Relaxed structures from a DFT study of the ligand transfer O* + COF2 → O-COF* + F*, which hands F to a top Mo atom (originally bonded to 6 O) on bare α-MoO3(010)

They can include metastable forms and reference structures, such as a clean host or a free molecule. Learned potentials proposed many of the starting structures, and made any amorphous part.

A slab (CF2Mo18O55), relaxed in r2SCAN+rVV10 with the first 27 atoms held:
76
Lattice="11.0355 0 0 0 11.7096 0 0 0 22.5" pbc="T T F"
O 2.753 3.767 6
O 6.432 3.767 6
O 10.111 3.767 6
O 2.753 7.671 6
O 6.432 7.671 6
O 10.111 7.671 6
O 2.753 11.574 6
O 6.432 11.574 6
O 10.111 11.574 6
Mo 2.754 3.602 7.657
Mo 6.432 3.602 7.657
Mo 10.111 3.602 7.657
Mo 2.754 7.505 7.657
Mo 6.432 7.505 7.657
Mo 10.111 7.505 7.657
Mo 2.754 11.409 7.657
Mo 6.432 11.409 7.657
Mo 10.111 11.409 7.657
O 2.754 1.868 7.876
O 6.432 1.868 7.876
O 10.111 1.868 7.876
O 2.754 5.771 7.876
O 6.432 5.771 7.876
O 10.111 5.771 7.876
O 2.754 9.674 7.876
O 6.432 9.674 7.876
O 10.111 9.674 7.876
O 0.916 3.892 8.183
O 4.592 3.892 8.183
O 8.272 3.895 8.18
O 0.914 7.799 8.179
O 4.593 7.8 8.178
O 8.271 7.798 8.182
O 0.916 11.703 8.182
O 4.592 11.704 8.187
O 8.27 11.701 8.177
O 6.433 3.89 10.037
O 10.111 3.889 10.043
O 2.754 7.793 10.041
O 6.433 7.793 10.042
O 10.11 7.791 10.043
O 6.431 11.696 10.037
O 10.108 11.698 10.034
O 2.756 3.889 10.065
O 2.755 11.697 10.056
O 0.915 2.015 10.339
O 4.594 2.013 10.336
O 8.269 2.015 10.306
O 0.916 5.919 10.297
O 4.592 5.924 10.289
O 8.271 5.919 10.31
O 0.914 9.819 10.299
O 4.593 9.82 10.303
O 8.271 9.823 10.307
Mo 0.91 0.276 10.566
Mo 4.595 0.277 10.561
Mo 8.271 0.281 10.559
Mo 0.913 4.188 10.57
Mo 4.598 4.194 10.564
Mo 8.272 4.184 10.561
Mo 0.915 8.086 10.559
Mo 4.593 8.087 10.558
Mo 8.271 8.089 10.562
O 0.877 0.099 12.22
O 4.612 0.107 12.223
O 8.27 0.135 12.218
O 8.269 4.035 12.22
O 0.888 4.069 12.231
O 4.632 4.079 12.225
O 0.916 7.941 12.218
O 4.593 7.937 12.217
O 8.271 7.944 12.221
F 2.77 2.09 13.179
C 3.272 1.465 14.236
F 4.418 2.035 14.521
O 2.767 0.578 14.807

A slab (CF2Mo18O55), relaxed in r2SCAN+rVV10 with the first 27 atoms held:
76
Lattice="11.0355 0 0 0 11.7096 0 0 0 22.5" pbc="T T F"
O 2.753 3.767 6
O 6.432 3.767 6
O 10.111 3.767 6
O 2.753 7.671 6
O 6.432 7.671 6
O 10.111 7.671 6
O 2.753 11.574 6
O 6.432 11.574 6
O 10.111 11.574 6
Mo 2.754 3.602 7.657
Mo 6.432 3.602 7.657
Mo 10.111 3.602 7.657
Mo 2.754 7.505 7.657
Mo 6.432 7.505 7.657
Mo 10.111 7.505 7.657
Mo 2.754 11.409 7.657
Mo 6.432 11.409 7.657
Mo 10.111 11.409 7.657
O 2.754 1.868 7.876
O 6.432 1.868 7.876
O 10.111 1.868 7.876
O 2.754 5.771 7.876
O 6.432 5.771 7.876
O 10.111 5.771 7.876
O 2.754 9.674 7.876
O 6.432 9.674 7.876
O 10.111 9.674 7.876
O 0.918 3.89 8.185
O 4.589 3.889 8.184
O 8.271 3.895 8.176
O 0.914 7.801 8.176
O 4.593 7.8 8.176
O 8.271 7.799 8.18
O 0.917 11.705 8.193
O 4.59 11.704 8.188
O 8.272 11.701 8.173
O 6.435 3.891 10.032
O 10.107 3.892 10.024
O 2.753 7.791 10.036
O 6.434 7.79 10.041
O 10.109 7.792 10.041
O 6.437 11.695 10.021
O 10.108 11.693 10.027
O 2.752 3.886 10.098
O 2.753 11.703 10.069
O 8.274 2.014 10.301
O 0.917 5.925 10.272
O 4.59 5.919 10.277
O 8.272 5.921 10.31
O 0.915 9.816 10.297
O 4.592 9.814 10.292
O 8.271 9.822 10.303
O 0.901 2.013 10.352
O 4.607 2.017 10.358
Mo 0.908 0.276 10.56
Mo 4.602 0.277 10.566
Mo 8.27 0.281 10.551
Mo 0.904 4.198 10.57
Mo 4.6 4.191 10.579
Mo 8.271 4.186 10.554
Mo 0.915 8.084 10.554
Mo 4.593 8.083 10.553
Mo 8.271 8.088 10.56
O 0.858 0.081 12.22
O 4.673 0.066 12.216
O 8.27 0.134 12.212
O 8.276 4.031 12.213
O 0.811 4.117 12.23
O 4.68 4.114 12.239
O 0.918 7.935 12.214
O 4.589 7.938 12.214
O 8.272 7.946 12.221
O 2.768 2.127 12.871
C 2.329 1.707 13.879
F 2.792 0.68 14.546
F 1.301 2.191 14.528

A slab (CF2Mo18O55), relaxed in r2SCAN+rVV10 with the first 27 atoms held:
76
Lattice="11.0355 0 0 0 11.7096 0 0 0 22.5" pbc="T T F"
O 2.753 3.767 6
O 6.432 3.767 6
O 10.111 3.767 6
O 2.753 7.671 6
O 6.432 7.671 6
O 10.111 7.671 6
O 2.753 11.574 6
O 6.432 11.574 6
O 10.111 11.574 6
Mo 2.754 3.602 7.657
Mo 6.432 3.602 7.657
Mo 10.111 3.602 7.657
Mo 2.754 7.505 7.657
Mo 6.432 7.505 7.657
Mo 10.111 7.505 7.657
Mo 2.754 11.409 7.657
Mo 6.432 11.409 7.657
Mo 10.111 11.409 7.657
O 2.754 1.868 7.876
O 6.432 1.868 7.876
O 10.111 1.868 7.876
O 2.754 5.771 7.876
O 6.432 5.771 7.876
O 10.111 5.771 7.876
O 2.754 9.674 7.876
O 6.432 9.674 7.876
O 10.111 9.674 7.876
O 0.915 3.895 8.178
O 4.593 3.895 8.18
O 8.271 3.896 8.178
O 0.913 7.801 8.182
O 4.593 7.799 8.177
O 8.273 7.8 8.183
O 0.913 11.699 8.189
O 4.592 11.701 8.179
O 8.273 11.698 8.181
O 2.755 3.888 10.041
O 6.432 3.888 10.042
O 10.111 3.889 10.039
O 2.757 7.794 10.036
O 6.432 7.795 10.035
O 2.752 11.696 10.044
O 6.431 11.697 10.038
O 10.11 7.794 10.055
O 10.111 11.695 10.06
O 0.914 2.015 10.289
O 4.592 2.014 10.308
O 8.273 2.017 10.29
O 0.915 5.916 10.297
O 4.594 5.918 10.308
O 8.271 5.916 10.304
O 0.915 9.822 10.345
O 4.593 9.824 10.308
O 8.271 9.824 10.334
Mo 0.916 0.286 10.56
Mo 4.593 0.28 10.562
Mo 8.266 0.286 10.565
Mo 0.915 4.184 10.555
Mo 4.593 4.184 10.561
Mo 8.271 4.183 10.558
Mo 0.918 8.081 10.567
Mo 4.594 8.089 10.559
Mo 8.27 8.086 10.565
O 4.597 0.136 12.221
O 0.927 0.171 12.226
O 8.237 0.171 12.226
O 0.912 4.036 12.214
O 4.593 4.037 12.22
O 8.274 4.034 12.217
O 0.943 7.895 12.22
O 4.597 7.94 12.217
O 8.246 7.915 12.222
F 10.135 9.91 13.195
C 10.813 10.383 14.232
F 10.205 11.474 14.631
O 0.734 9.899 14.703

A slab (CF2Mo18O55), relaxed in r2SCAN+rVV10 with the first 27 atoms held:
76
Lattice="11.0355 0 0 0 11.7096 0 0 0 22.5" pbc="T T F"
O 2.753 3.767 6
O 6.432 3.767 6
O 10.111 3.767 6
O 2.753 7.671 6
O 6.432 7.671 6
O 10.111 7.671 6
O 2.753 11.574 6
O 6.432 11.574 6
O 10.111 11.574 6
Mo 2.754 3.602 7.657
Mo 6.432 3.602 7.657
Mo 10.111 3.602 7.657
Mo 2.754 7.505 7.657
Mo 6.432 7.505 7.657
Mo 10.111 7.505 7.657
Mo 2.754 11.409 7.657
Mo 6.432 11.409 7.657
Mo 10.111 11.409 7.657
O 2.754 1.868 7.876
O 6.432 1.868 7.876
O 10.111 1.868 7.876
O 2.754 5.771 7.876
O 6.432 5.771 7.876
O 10.111 5.771 7.876
O 2.754 9.674 7.876
O 6.432 9.674 7.876
O 10.111 9.674 7.876
O 0.914 3.896 8.203
O 4.594 3.897 8.177
O 8.274 3.897 8.182
O 0.915 7.797 8.191
O 4.595 7.793 8.181
O 8.275 7.794 8.185
O 0.901 11.694 8.159
O 4.594 11.705 8.161
O 8.274 11.707 8.194
O 2.744 3.887 10.023
O 10.126 3.862 10.037
O 2.75 7.799 10.033
O 10.134 7.839 10.047
O 2.736 11.695 9.976
O 6.407 11.708 9.969
O 6.44 3.91 10.056
O 6.441 7.772 10.051
O 10.106 11.706 10.082
O 0.965 1.866 10.236
O 4.586 2.035 10.295
O 8.261 2.028 10.301
O 4.579 5.909 10.306
O 8.317 5.919 10.314
O 4.604 9.807 10.286
O 8.259 9.823 10.291
O 0.97 9.896 10.288
O 0.904 5.943 10.38
Mo 4.525 0.289 10.512
Mo 8.206 0.292 10.523
Mo 0.917 4.209 10.531
Mo 0.93 8.147 10.547
Mo 4.591 4.173 10.563
Mo 8.281 4.184 10.565
Mo 4.601 8.081 10.557
Mo 8.277 8.096 10.561
Mo 0.847 0.246 10.775
O 4.599 0.111 12.166
O 8.08 0.115 12.179
O 0.945 3.954 12.177
O 4.576 4.036 12.222
O 8.284 4.038 12.224
O 4.588 7.947 12.217
O 0.947 8.006 12.203
O 8.277 7.96 12.221
F 1.973 0.294 12.252
O 10.748 1.222 12.342
O 10.875 10.767 12.452
C 10.552 0.142 12.966
F 10.036 0.189 14.155

A slab (CF2Mo18O55), relaxed in r2SCAN+rVV10 with the first 27 atoms held:
76
Lattice="11.0355 0 0 0 11.7096 0 0 0 22.5" pbc="T T F"
O 2.753 3.767 6
O 6.432 3.767 6
O 10.111 3.767 6
O 2.753 7.671 6
O 6.432 7.671 6
O 10.111 7.671 6
O 2.753 11.574 6
O 6.432 11.574 6
O 10.111 11.574 6
Mo 2.754 3.602 7.657
Mo 6.432 3.602 7.657
Mo 10.111 3.602 7.657
Mo 2.754 7.505 7.657
Mo 6.432 7.505 7.657
Mo 10.111 7.505 7.657
Mo 2.754 11.409 7.657
Mo 6.432 11.409 7.657
Mo 10.111 11.409 7.657
O 2.754 1.868 7.876
O 6.432 1.868 7.876
O 10.111 1.868 7.876
O 2.754 5.771 7.876
O 6.432 5.771 7.876
O 10.111 5.771 7.876
O 2.754 9.674 7.876
O 6.432 9.674 7.876
O 10.111 9.674 7.876
O 0.903 11.675 8.051
O 0.913 3.876 8.208
O 4.593 3.898 8.175
O 8.273 3.884 8.194
O 0.917 7.812 8.196
O 4.598 7.794 8.184
O 8.275 7.802 8.189
O 4.61 11.706 8.157
O 8.252 0.033 8.259
O 6.447 11.674 9.928
O 9.999 11.701 9.942
O 6.447 3.939 10.031
O 10.107 3.865 10.036
O 2.747 7.821 10.031
O 10.15 7.874 10.028
O 2.817 11.692 10.047
O 2.74 3.842 10.063
O 6.448 7.764 10.077
O 4.651 2.048 10.265
O 0.909 5.907 10.324
O 4.559 5.906 10.302
O 8.333 5.947 10.264
O 4.625 9.811 10.328
Mo 8.326 0.274 10.374
O 8.237 1.997 10.377
O 8.25 9.818 10.372
Mo 4.647 0.309 10.524
O 0.818 1.87 10.537
Mo 8.28 4.223 10.537
O 1.003 9.935 10.526
Mo 0.909 4.188 10.571
Mo 4.586 4.172 10.564
Mo 4.605 8.085 10.574
Mo 8.292 8.078 10.574
Mo 0.939 8.173 10.573
Mo 1.222 0.308 11.188
O 8.117 0.075 12.247
O 4.763 0.18 12.179
O 4.608 4.033 12.223
O 0.898 4.051 12.233
O 8.271 4.073 12.197
O 0.933 7.87 12.209
O 4.551 7.92 12.229
O 8.386 7.862 12.221
F 10.864 11.414 12.281
O 2.171 0.678 12.501
O 6.796 10.065 12.864
C 7.61 10.894 13.094
F 8.146 11.09 14.284

A slab (CF2Mo18O55), relaxed in r2SCAN+rVV10 with the first 27 atoms held:
76
Lattice="11.0355 0 0 0 11.7096 0 0 0 22.5" pbc="T T F"
O 2.753 3.767 6
O 6.432 3.767 6
O 10.111 3.767 6
O 2.753 7.671 6
O 6.432 7.671 6
O 10.111 7.671 6
O 2.753 11.574 6
O 6.432 11.574 6
O 10.111 11.574 6
Mo 2.754 3.602 7.657
Mo 6.432 3.602 7.657
Mo 10.111 3.602 7.657
Mo 2.754 7.505 7.657
Mo 6.432 7.505 7.657
Mo 10.111 7.505 7.657
Mo 2.754 11.409 7.657
Mo 6.432 11.409 7.657
Mo 10.111 11.409 7.657
O 2.754 1.868 7.876
O 6.432 1.868 7.876
O 10.111 1.868 7.876
O 2.754 5.771 7.876
O 6.432 5.771 7.876
O 10.111 5.771 7.876
O 2.754 9.674 7.876
O 6.432 9.674 7.876
O 10.111 9.674 7.876
O 0.913 3.899 8.195
O 4.589 3.894 8.182
O 8.269 3.898 8.175
O 0.914 7.807 8.19
O 4.591 7.794 8.182
O 8.273 7.794 8.182
O 4.593 11.705 8.152
O 8.277 11.706 8.155
O 0.917 11.7 8.261
O 2.771 11.66 9.925
O 6.439 0 9.972
O 2.733 3.861 10.029
O 10.109 3.901 10.017
O 2.74 7.813 10.047
O 6.427 7.772 10.048
O 10.126 7.822 10.049
O 10.11 11.708 9.962
O 6.421 3.899 10.057
O 0.824 1.93 10.211
O 4.574 2.009 10.323
O 8.272 2.039 10.294
O 0.916 5.938 10.339
O 4.554 5.908 10.308
O 8.28 5.918 10.309
O 4.598 9.813 10.296
O 8.253 9.814 10.28
O 0.931 9.879 10.44
Mo 4.636 0.271 10.548
Mo 8.32 0.294 10.509
Mo 0.906 4.207 10.517
Mo 1.007 0.28 10.625
Mo 4.581 4.173 10.566
Mo 8.267 4.181 10.563
Mo 0.918 8.113 10.585
Mo 4.595 8.083 10.562
Mo 8.27 8.09 10.559
F 2.158 0.723 12.049
O 10.963 0.032 12.228
O 4.755 0.089 12.195
O 8.255 0.116 12.163
O 0.898 3.954 12.165
O 4.571 4.037 12.225
O 8.287 4.04 12.222
O 0.913 7.874 12.226
O 4.595 7.942 12.221
O 8.278 7.963 12.22
C 0.321 11.221 13.384
O 1.131 10.376 13.566
F 10.641 0.064 14.356

A slab (CF2Mo18O55), relaxed in r2SCAN+rVV10 with the first 27 atoms held:
76
Lattice="11.0355 0 0 0 11.7096 0 0 0 22.5" pbc="T T F"
O 2.753 3.767 6
O 6.432 3.767 6
O 10.111 3.767 6
O 2.753 7.671 6
O 6.432 7.671 6
O 10.111 7.671 6
O 2.753 11.574 6
O 6.432 11.574 6
O 10.111 11.574 6
Mo 2.754 3.602 7.657
Mo 6.432 3.602 7.657
Mo 10.111 3.602 7.657
Mo 2.754 7.505 7.657
Mo 6.432 7.505 7.657
Mo 10.111 7.505 7.657
Mo 2.754 11.409 7.657
Mo 6.432 11.409 7.657
Mo 10.111 11.409 7.657
O 2.754 1.868 7.876
O 6.432 1.868 7.876
O 10.111 1.868 7.876
O 2.754 5.771 7.876
O 6.432 5.771 7.876
O 10.111 5.771 7.876
O 2.754 9.674 7.876
O 6.432 9.674 7.876
O 10.111 9.674 7.876
O 0.913 3.897 8.2
O 4.589 3.893 8.182
O 8.27 3.897 8.176
O 0.914 7.796 8.186
O 4.591 7.794 8.182
O 8.273 7.794 8.182
O 4.593 11.705 8.158
O 8.275 11.705 8.152
O 0.919 0.003 8.253
O 2.774 11.663 9.945
O 6.443 0.001 9.986
O 2.728 3.86 10.031
O 10.114 3.909 10.026
O 2.745 7.806 10.046
O 6.428 7.772 10.048
O 10.102 11.697 9.95
O 6.421 3.897 10.06
O 10.122 7.816 10.052
O 0.795 1.91 10.254
O 4.576 2.012 10.32
O 8.279 2.039 10.284
O 4.556 5.905 10.308
O 8.278 5.917 10.316
O 4.6 9.813 10.299
O 8.25 9.816 10.291
O 0.935 9.869 10.288
O 0.918 5.954 10.376
Mo 4.632 0.274 10.549
Mo 8.319 0.296 10.512
Mo 0.907 4.218 10.53
Mo 0.988 0.253 10.618
Mo 4.58 4.171 10.569
Mo 8.268 4.18 10.568
Mo 0.918 8.126 10.564
Mo 4.596 8.082 10.562
Mo 8.27 8.09 10.566
F 2.095 0.73 12.078
O 4.724 0.093 12.198
O 8.298 0.137 12.171
O 0.913 3.963 12.176
O 4.57 4.037 12.227
O 8.284 4.034 12.225
O 4.593 7.94 12.221
O 0.922 8.014 12.222
O 8.27 7.958 12.225
O 11.02 11.438 12.196
C 11.015 0.237 13.425
F 10.835 1.564 13.369
O 0.05 11.342 14.434
